Relaxed crystal structures

Tl5Se2I (I4/mcm), relaxed in HSE06+D3:
{"group": "I4/mcm", "cell": {"a": 8.578, "c": 13.295}, "sites": [["Tl", "4c", 0, 0, 0], ["Tl", "16l", 0.1447, 0.6447, 0.1414], ["Se", "8h", 0.3398, 0.8398, 0], ["I", "4a", 0, 0, 0.25]]}

TlSn2I5 (I4/mcm), relaxed in HSE06+D3:
{"group": "I4/mcm", "cell": {"a": 8.597, "c": 14.987}, "sites": [["Tl", "4a", 0, 0, 0.25], ["Sn", "8h", 0.3356, 0.8356, 0], ["I", "4c", 0, 0, 0], ["I", "16l", 0.1577, 0.6577, 0.1411]]}

Tl4SnSe3 (I4/mcm), relaxed in HSE06+D3:
{"group": "I4/mcm", "cell": {"a": 8.249, "c": 12.464}, "sites": [["Sn", "4c", 0, 0, 0], ["Tl", "16l", 0.1506, 0.6506, 0.1567], ["Se", "8h", 0.3384, 0.8384, 0], ["Se", "4a", 0, 0, 0.25]]}

Tl4BaSe3 (I4/mcm), relaxed in HSE06+D3:
{"group": "I4/mcm", "cell": {"a": 8.527, "c": 12.796}, "sites": [["Ba", "4c", 0, 0, 0], ["Tl", "16l", 0.1504, 0.6504, 0.1566], ["Se", "8h", 0.3399, 0.8399, 0], ["Se", "4a", 0, 0, 0.25]]}

BaTh2Se5 (I4/mcm), relaxed in HSE06+D3:
{"group": "I4/mcm", "cell": {"a": 7.947, "c": 13.533}, "sites": [["Ba", "4a", 0, 0, 0.25], ["Th", "8h", 0.3403, 0.8403, 0], ["Se", "4c", 0, 0, 0], ["Se", "16l", 0.1471, 0.6471, 0.1377]]}

BaTh2SeS4 (I4/mcm), relaxed in HSE06+D3:
{"group": "I4/mcm", "cell": {"a": 7.779, "c": 13.137}, "sites": [["Ba", "4a", 0, 0, 0.25], ["Th", "8h", 0.3416, 0.8416, 0], ["Se", "4c", 0, 0, 0], ["S", "16l", 0.1473, 0.6473, 0.1326]]}

KSn2Cl5 (I4/mcm), relaxed in HSE06+D3:
{"group": "I4/mcm", "cell": {"a": 7.864, "c": 13.663}, "sites": [["K", "4a", 0, 0, 0.25], ["Sn", "8h", 0.33, 0.83, 0], ["Cl", "4c", 0, 0, 0], ["Cl", "16l", 0.1676, 0.6676, 0.1368]]}

KLa2Cl5 (I4/mcm), relaxed in HSE06+D3:
{"group": "I4/mcm", "cell": {"a": 7.78, "c": 13.459}, "sites": [["K", "4a", 0, 0, 0.25], ["La", "8h", 0.3504, 0.8504, 0], ["Cl", "4c", 0, 0, 0], ["Cl", "16l", 0.1486, 0.6486, 0.1413]]}

RbLa2I5 (I4/mcm), relaxed in HSE06+D3:
{"group": "I4/mcm", "cell": {"a": 8.675, "c": 15.181}, "sites": [["Rb", "4a", 0, 0, 0.25], ["La", "8h", 0.3567, 0.8567, 0], ["I", "4c", 0, 0, 0], ["I", "16l", 0.1508, 0.6508, 0.1408]]}

CsLa2Br5 (I4/mcm), relaxed in HSE06+D3:
{"group": "I4/mcm", "cell": {"a": 8.209, "c": 14.969}, "sites": [["Cs", "4a", 0, 0, 0.25], ["La", "8h", 0.3532, 0.8532, 0], ["Br", "4c", 0, 0, 0], ["Br", "16l", 0.1476, 0.6476, 0.1327]]}

CsLa2Br4Cl (I4/mcm), relaxed in HSE06+D3:
{"group": "I4/mcm", "cell": {"a": 8.026, "c": 15.304}, "sites": [["Cs", "4a", 0, 0, 0.25], ["La", "8h", 0.3501, 0.8501, 0], ["Cl", "4c", 0, 0, 0], ["Br", "16l", 0.1489, 0.6489, 0.1324]]}

BaLa2SBr4 (I4/mcm), relaxed in HSE06+D3:
{"group": "I4/mcm", "cell": {"a": 7.74, "c": 14.728}, "sites": [["Ba", "4a", 0, 0, 0.25], ["La", "8h", 0.342, 0.842, 0], ["S", "4c", 0, 0, 0], ["Br", "16l", 0.152, 0.652, 0.1498]]}

KTh2S4Cl (I4/mcm), relaxed in HSE06+D3:
{"group": "I4/mcm", "cell": {"a": 7.762, "c": 13.114}, "sites": [["K", "4a", 0, 0, 0.25], ["Th", "8h", 0.3443, 0.8443, 0], ["Cl", "4c", 0, 0, 0], ["S", "16l", 0.1489, 0.6489, 0.1286]]}

CsLa2Cl5 (I4/mcm), relaxed in r2SCAN:
{"group": "I4/mcm", "cell": {"a": 7.938, "c": 15.505}, "sites": [["Cs", "4a", 0, 0, 0.25], ["La", "8h", 0.3499, 0.8499, 0], ["Cl", "4c", 0, 0, 0], ["Cl", "16l", 0.1481, 0.6481, 0.1238]]}

CsLa2Cl5 (I4/mcm), relaxed in HSE06+D3:
{"group": "I4/mcm", "cell": {"a": 7.855, "c": 14.635}, "sites": [["Cs", "4a", 0, 0, 0.25], ["La", "8h", 0.3503, 0.8503, 0], ["Cl", "4c", 0, 0, 0], ["Cl", "16l", 0.1461, 0.6461, 0.1285]]}

CsLa2Br4Cl (C2/m), relaxed in HSE06+D3:
{"group": "C2/m", "cell": {"a": 11.56, "b": 11.557, "c": 9.489, "beta": 128.51}, "sites": [["Cs", "4h", 0, 0.2629, 0.5], ["La", "4g", 0, 0.1454, 0], ["La", "4i", 0.3504, 0, -0.0033], ["Cl", "4i", 0.2699, 0, 0.2409], ["Br", "4i", 0.9935, 0, 0.2724], ["Br", "8j", 0.6355, 0.1476, 0.2674], ["Br", "4e", 0.25, 0.25, 0]]}

CsLa2Br4Cl (P4/mbm), relaxed in HSE06+D3:
{"group": "P4/mbm", "cell": {"a": 7.932, "c": 8.087}, "sites": [["Cs", "2b", 0, 0, 0.5], ["La", "4g", 0.349, 0.849, 0], ["Cl", "2a", 0, 0, 0], ["Br", "8k", 0.1503, 0.6503, 0.2556]]}
